Relaxed structures from a DFT study of CHCO adsorbed on Rh(211)

They can include metastable forms and reference structures, such as a clean host or a free molecule. Learned potentials proposed many of the starting structures, and made any amorphous part.

A slab (C2HORh72), relaxed in rev-vdW-DF2 with the first 36 atoms held:
76
Lattice="10.4379 0 0 -2.0876 10.227 0 0 0 25" pbc="T T F"
Rh 9.394 0.852 6
Rh 7.307 2.557 6
Rh 5.219 4.261 6
Rh 3.131 5.966 6
Rh 1.044 7.67 6
Rh -1.044 9.375 6
Rh 3.479 0 6.778
Rh 1.392 1.704 6.778
Rh -0.696 3.409 6.778
Rh 7.654 5.114 6.778
Rh 5.567 6.818 6.778
Rh 3.479 8.523 6.778
Rh 5.915 0.852 7.556
Rh 3.827 2.557 7.556
Rh 1.74 4.261 7.556
Rh -0.348 5.966 7.556
Rh 8.002 7.67 7.556
Rh 5.915 9.375 7.556
Rh 0 0 8.334
Rh 8.35 1.704 8.334
Rh 6.263 3.409 8.334
Rh 4.175 5.114 8.334
Rh 2.088 6.818 8.334
Rh 0 8.523 8.334
Rh 2.436 0.852 9.112
Rh 0.348 2.557 9.112
Rh 8.698 4.261 9.112
Rh 6.611 5.966 9.112
Rh 4.523 7.67 9.112
Rh 2.436 9.375 9.112
Rh 6.959 0 9.89
Rh 4.871 1.704 9.89
Rh 2.783 3.409 9.89
Rh 0.696 5.114 9.89
Rh -1.392 6.818 9.89
Rh 6.959 8.523 9.89
Rh 5.213 4.253 10.644
Rh 9.385 0.838 10.653
Rh 7.296 2.541 10.651
Rh 3.119 5.952 10.652
Rh 1.031 7.658 10.653
Rh -1.053 9.363 10.673
Rh 1.371 1.677 11.401
Rh 9.721 3.383 11.391
Rh 7.636 5.087 11.397
Rh 5.544 6.794 11.397
Rh 3.458 8.497 11.391
Rh 1.369 10.201 11.401
Rh 5.915 0.843 12.172
Rh 3.816 2.543 12.178
Rh 1.731 4.259 12.172
Rh -0.356 5.975 12.178
Rh 7.994 7.659 12.172
Rh 5.926 9.368 12.178
Rh 8.356 1.681 13.024
Rh 6.26 3.404 13.028
Rh 4.17 5.11 13.028
Rh 2.063 6.819 13.024
Rh -0.017 8.53 13.137
Rh -2.077 10.212 13.136
Rh 2.483 0.91 13.736
Rh 0.324 2.581 13.693
Rh 8.677 4.211 13.692
Rh 6.571 5.917 13.674
Rh 4.479 7.64 13.692
Rh 2.464 9.357 13.692
Rh 4.891 1.689 14.411
Rh 2.764 3.425 14.411
Rh 0.643 5.082 14.41
Rh 4.851 10.169 14.41
Rh 8.981 6.73 14.466
Rh 6.886 8.441 14.465
C -0.991 9.438 14.864
O 1.802 0.076 15.502
C 8.629 8.437 15.498
H 8.608 8.412 16.602

A slab (C2HORh72), relaxed in rev-vdW-DF2 with the first 36 atoms held:
76
Lattice="10.4379 0 0 -2.0876 10.227 0 0 0 25" pbc="T T F"
Rh 9.394 0.852 6
Rh 7.307 2.557 6
Rh 5.219 4.261 6
Rh 3.131 5.966 6
Rh 1.044 7.67 6
Rh -1.044 9.375 6
Rh 3.479 0 6.778
Rh 1.392 1.704 6.778
Rh -0.696 3.409 6.778
Rh 7.654 5.114 6.778
Rh 5.567 6.818 6.778
Rh 3.479 8.523 6.778
Rh 5.915 0.852 7.556
Rh 3.827 2.557 7.556
Rh 1.74 4.261 7.556
Rh -0.348 5.966 7.556
Rh 8.002 7.67 7.556
Rh 5.915 9.375 7.556
Rh 0 0 8.334
Rh 8.35 1.704 8.334
Rh 6.263 3.409 8.334
Rh 4.175 5.114 8.334
Rh 2.088 6.818 8.334
Rh 0 8.523 8.334
Rh 2.436 0.852 9.112
Rh 0.348 2.557 9.112
Rh 8.698 4.261 9.112
Rh 6.611 5.966 9.112
Rh 4.523 7.67 9.112
Rh 2.436 9.375 9.112
Rh 6.959 0 9.89
Rh 4.871 1.704 9.89
Rh 2.783 3.409 9.89
Rh 0.696 5.114 9.89
Rh -1.392 6.818 9.89
Rh 6.959 8.523 9.89
Rh 5.21 4.252 10.648
Rh -1.052 9.364 10.649
Rh 9.384 0.839 10.655
Rh 7.296 2.544 10.655
Rh 3.121 5.957 10.656
Rh 1.038 7.659 10.656
Rh 1.365 1.681 11.406
Rh 9.721 3.384 11.406
Rh 7.638 5.082 11.406
Rh 5.552 6.793 11.402
Rh 3.461 8.5 11.395
Rh 1.37 10.207 11.402
Rh 5.91 0.847 12.182
Rh 3.826 2.556 12.169
Rh 1.729 4.253 12.181
Rh -0.354 5.953 12.181
Rh 8.002 7.669 12.169
Rh 5.911 9.368 12.182
Rh 6.243 3.421 13.016
Rh 4.177 5.114 13.034
Rh 2.09 6.82 13.039
Rh 0 8.524 13.035
Rh -2.072 10.21 13.016
Rh 8.329 1.678 13.104
Rh 2.419 0.851 13.696
Rh 6.614 5.949 13.696
Rh 4.513 7.667 13.701
Rh 2.435 9.364 13.701
Rh 0.359 2.569 13.799
Rh 8.708 4.274 13.799
Rh 4.818 1.671 14.408
Rh 2.792 3.38 14.416
Rh 0.724 5.148 14.421
Rh 9.016 6.82 14.416
Rh 6.936 8.463 14.409
Rh 4.823 10.168 14.48
C 8.557 1.951 15.069
C 9.438 3.036 15.287
O 7.933 1.181 15.851
H 9.708 3.369 16.298

A slab (C2HORh72), relaxed in rev-vdW-DF2 with the first 36 atoms held:
76
Lattice="10.4379 0 0 -2.0876 10.227 0 0 0 25" pbc="T T F"
Rh 9.394 0.852 6
Rh 7.307 2.557 6
Rh 5.219 4.261 6
Rh 3.131 5.966 6
Rh 1.044 7.67 6
Rh -1.044 9.375 6
Rh 3.479 0 6.778
Rh 1.392 1.704 6.778
Rh -0.696 3.409 6.778
Rh 7.654 5.114 6.778
Rh 5.567 6.818 6.778
Rh 3.479 8.523 6.778
Rh 5.915 0.852 7.556
Rh 3.827 2.557 7.556
Rh 1.74 4.261 7.556
Rh -0.348 5.966 7.556
Rh 8.002 7.67 7.556
Rh 5.915 9.375 7.556
Rh 0 0 8.334
Rh 8.35 1.704 8.334
Rh 6.263 3.409 8.334
Rh 4.175 5.114 8.334
Rh 2.088 6.818 8.334
Rh 0 8.523 8.334
Rh 2.436 0.852 9.112
Rh 0.348 2.557 9.112
Rh 8.698 4.261 9.112
Rh 6.611 5.966 9.112
Rh 4.523 7.67 9.112
Rh 2.436 9.375 9.112
Rh 6.959 0 9.89
Rh 4.871 1.704 9.89
Rh 2.783 3.409 9.89
Rh 0.696 5.114 9.89
Rh -1.392 6.818 9.89
Rh 6.959 8.523 9.89
Rh 9.382 0.841 10.649
Rh 7.305 2.558 10.636
Rh 5.204 4.252 10.651
Rh 3.114 5.953 10.665
Rh 1.031 7.657 10.669
Rh -1.057 9.355 10.669
Rh 1.374 1.676 11.396
Rh 9.723 3.387 11.395
Rh 7.634 5.093 11.394
Rh 5.54 6.793 11.395
Rh 3.447 8.493 11.411
Rh 1.382 10.203 11.389
Rh 5.923 0.872 12.161
Rh 3.827 2.558 12.169
Rh 1.723 4.266 12.175
Rh -0.363 5.948 12.177
Rh 8.008 7.657 12.181
Rh 5.909 9.375 12.168
Rh 8.344 1.705 13.029
Rh 6.257 3.417 13.025
Rh 4.149 5.124 13.032
Rh 8.339 10.219 13.023
Rh 2.061 6.818 13.219
Rh -0.027 8.545 13.165
Rh 2.418 0.892 13.71
Rh 0.329 2.536 13.686
Rh 8.654 4.207 13.685
Rh 6.592 5.949 13.688
Rh 4.542 7.657 13.703
Rh 2.508 9.442 13.761
Rh 4.863 1.741 14.413
Rh 2.752 3.369 14.406
Rh 6.918 8.48 14.408
Rh 4.881 10.201 14.413
Rh 0.671 4.955 14.472
Rh 8.902 6.729 14.475
C 0.974 7.554 14.796
C 1.066 8.947 15.013
O 0.338 6.699 15.593
H 0.671 9.431 15.914

A slab (C2HORh72), relaxed in rev-vdW-DF2 with the first 36 atoms held:
76
Lattice="10.4379 0 0 -2.0876 10.227 0 0 0 25" pbc="T T F"
Rh 9.394 0.852 6
Rh 7.307 2.557 6
Rh 5.219 4.261 6
Rh 3.131 5.966 6
Rh 1.044 7.67 6
Rh -1.044 9.375 6
Rh 3.479 0 6.778
Rh 1.392 1.704 6.778
Rh -0.696 3.409 6.778
Rh 7.654 5.114 6.778
Rh 5.567 6.818 6.778
Rh 3.479 8.523 6.778
Rh 5.915 0.852 7.556
Rh 3.827 2.557 7.556
Rh 1.74 4.261 7.556
Rh -0.348 5.966 7.556
Rh 8.002 7.67 7.556
Rh 5.915 9.375 7.556
Rh 0 0 8.334
Rh 8.35 1.704 8.334
Rh 6.263 3.409 8.334
Rh 4.175 5.114 8.334
Rh 2.088 6.818 8.334
Rh 0 8.523 8.334
Rh 2.436 0.852 9.112
Rh 0.348 2.557 9.112
Rh 8.698 4.261 9.112
Rh 6.611 5.966 9.112
Rh 4.523 7.67 9.112
Rh 2.436 9.375 9.112
Rh 6.959 0 9.89
Rh 4.871 1.704 9.89
Rh 2.783 3.409 9.89
Rh 0.696 5.114 9.89
Rh -1.392 6.818 9.89
Rh 6.959 8.523 9.89
Rh 7.296 2.544 10.649
Rh 3.122 5.95 10.647
Rh -1.058 9.363 10.647
Rh 9.382 0.838 10.652
Rh 5.207 4.246 10.652
Rh 1.033 7.657 10.658
Rh 1.371 1.683 11.39
Rh 9.721 3.382 11.398
Rh 7.632 5.087 11.398
Rh 5.55 6.793 11.39
Rh 3.46 8.497 11.393
Rh 1.371 10.203 11.393
Rh 5.901 0.836 12.186
Rh 3.82 2.559 12.176
Rh 1.731 4.271 12.184
Rh -0.36 5.951 12.175
Rh 8.013 7.664 12.184
Rh 5.919 9.368 12.176
Rh 8.35 1.699 13.03
Rh 6.258 3.407 13.03
Rh 4.157 5.12 13.028
Rh -2.077 10.21 13.028
Rh 2.1 6.83 13.099
Rh 0.009 8.537 13.099
Rh 2.417 0.887 13.7
Rh 0.329 2.509 13.69
Rh 8.671 4.228 13.687
Rh 6.567 5.938 13.69
Rh 4.561 7.66 13.7
Rh 2.478 9.426 13.757
Rh 4.847 1.711 14.417
Rh 2.737 3.378 14.415
Rh 0.644 5.046 14.448
Rh 8.991 6.754 14.448
Rh 6.938 8.471 14.415
Rh 4.882 10.205 14.417
C 1.165 7.818 14.638
H 1.744 8.527 15.343
C 0.395 6.877 15.495
O 0.31 6.773 16.714

A slab (C2HORh72), relaxed in rev-vdW-DF2 with the first 36 atoms held:
76
Lattice="10.4379 0 0 -2.0876 10.227 0 0 0 25" pbc="T T F"
Rh 9.394 0.852 6
Rh 7.307 2.557 6
Rh 5.219 4.261 6
Rh 3.131 5.966 6
Rh 1.044 7.67 6
Rh -1.044 9.375 6
Rh 3.479 0 6.778
Rh 1.392 1.704 6.778
Rh -0.696 3.409 6.778
Rh 7.654 5.114 6.778
Rh 5.567 6.818 6.778
Rh 3.479 8.523 6.778
Rh 5.915 0.852 7.556
Rh 3.827 2.557 7.556
Rh 1.74 4.261 7.556
Rh -0.348 5.966 7.556
Rh 8.002 7.67 7.556
Rh 5.915 9.375 7.556
Rh 0 0 8.334
Rh 8.35 1.704 8.334
Rh 6.263 3.409 8.334
Rh 4.175 5.114 8.334
Rh 2.088 6.818 8.334
Rh 0 8.523 8.334
Rh 2.436 0.852 9.112
Rh 0.348 2.557 9.112
Rh 8.698 4.261 9.112
Rh 6.611 5.966 9.112
Rh 4.523 7.67 9.112
Rh 2.436 9.375 9.112
Rh 6.959 0 9.89
Rh 4.871 1.704 9.89
Rh 2.783 3.409 9.89
Rh 0.696 5.114 9.89
Rh -1.392 6.818 9.89
Rh 6.959 8.523 9.89
Rh 7.297 2.546 10.647
Rh 5.202 4.247 10.649
Rh 9.384 0.834 10.655
Rh 3.123 5.946 10.657
Rh 1.034 7.656 10.65
Rh -1.057 9.357 10.656
Rh 1.374 1.679 11.404
Rh 9.727 3.384 11.394
Rh 7.634 5.092 11.392
Rh 5.534 6.777 11.412
Rh 3.459 8.498 11.394
Rh 1.375 10.204 11.402
Rh 5.913 0.854 12.182
Rh 3.833 2.549 12.177
Rh 1.736 4.259 12.18
Rh -0.349 5.965 12.173
Rh 7.997 7.667 12.177
Rh 5.909 9.371 12.179
Rh 0.005 0.001 13.034
Rh 8.335 1.698 13.025
Rh 6.285 3.421 13.011
Rh 2.089 6.805 13.023
Rh 0.007 8.517 13.039
Rh 4.194 5.122 13.168
Rh 2.434 0.83 13.701
Rh 0.304 2.541 13.699
Rh 8.7 4.252 13.693
Rh 6.643 5.981 13.707
Rh 4.512 7.694 13.703
Rh 2.423 9.337 13.694
Rh 4.859 1.719 14.445
Rh 2.716 3.361 14.418
Rh 0.644 5.074 14.413
Rh 9.028 6.786 14.415
Rh 6.934 8.499 14.417
Rh 4.839 10.187 14.418
C 4.282 4.513 15.109
C 5.189 3.435 15.484
H 4.101 5.262 15.899
O 5.863 3.226 16.473
